Relaxed structures: P-6m2 InSe(0001) on Pnma GeS(001)

5 cells of InSe(0001) on 2 of GeS(001), with [10-10] along [010]; the film is strained by +4.5% and +3.3% in the plane and −2.8% along its normal. The learned potential PET-MAD placed the film on the substrate, for up to three pairs of terminations. DFT then relaxed up to 6 Å on each side of the interface, with the rest of the substrate held and the rest of the film rigid, and the same atoms of each slab alone.

The strained slab of P-6m2 InSe(0001) alone (40 In and 40 Se atoms), relaxed in r2SCAN+rVV10:
80
Lattice="-7.2042 0 0 -3.6021 -10.5188 0 0 0 43.2" pbc="T T F"
Se -6.368 -9.18 6.698
Se -2.765 -7.077 6.698
Se -6.366 -4.974 6.699
Se -2.765 -2.869 6.698
Se -6.368 -0.766 6.697
In -8.778 -9.182 7.879
In -5.175 -7.078 7.88
In -8.778 -4.972 7.88
In -5.175 -2.869 7.879
In -1.574 -0.765 7.88
In -8.781 -9.178 10.681
In -5.178 -7.075 10.682
In -8.782 -4.971 10.681
In -5.179 -2.867 10.681
In -1.577 -0.763 10.681
Se -6.371 -9.178 11.856
Se -2.769 -7.074 11.856
Se -6.371 -4.97 11.856
Se -2.769 -2.867 11.856
Se -6.371 -0.763 11.856
Se -8.775 -9.173 14.917
Se -5.173 -7.07 14.917
Se -8.775 -4.966 14.917
Se -5.173 -2.862 14.917
Se -1.57 -0.758 14.917
In -3.981 -9.173 16.098
In -7.583 -7.069 16.098
In -3.981 -4.966 16.098
In -7.583 -2.862 16.098
In -3.981 -0.758 16.098
In -3.981 -9.178 18.891
In -7.583 -7.074 18.891
In -3.981 -4.97 18.891
In -7.583 -2.867 18.891
In -3.981 -0.763 18.891
Se -8.775 -9.177 20.07
Se -5.173 -7.073 20.07
Se -8.775 -4.97 20.07
Se -5.173 -2.866 20.07
Se -1.571 -0.762 20.07
Se -6.369 -9.177 23.128
Se -2.767 -7.073 23.128
Se -6.369 -4.969 23.128
Se -2.767 -2.865 23.128
Se -6.369 -0.762 23.128
In -8.78 -9.176 24.309
In -5.178 -7.073 24.309
In -8.78 -4.969 24.309
In -5.178 -2.865 24.309
In -1.576 -0.761 24.309
In -8.781 -9.179 27.102
In -5.179 -7.075 27.102
In -8.781 -4.971 27.102
In -5.179 -2.868 27.102
In -1.577 -0.764 27.102
Se -6.371 -9.178 28.28
Se -2.769 -7.074 28.28
Se -6.371 -4.97 28.28
Se -2.769 -2.867 28.28
Se -6.371 -0.763 28.28
Se -8.775 -9.173 31.341
Se -5.173 -7.07 31.341
Se -8.775 -4.966 31.341
Se -5.173 -2.862 31.341
Se -1.57 -0.758 31.341
In -3.981 -9.173 32.522
In -7.583 -7.069 32.522
In -3.981 -4.966 32.522
In -7.583 -2.862 32.522
In -3.981 -0.758 32.522
In -3.978 -9.175 35.321
In -7.58 -7.072 35.321
In -3.978 -4.968 35.321
In -7.58 -2.864 35.321
In -3.978 -0.76 35.321
Se -8.772 -9.175 36.502
Se -5.17 -7.072 36.502
Se -8.772 -4.968 36.502
Se -5.17 -2.864 36.502
Se -1.567 -0.76 36.502
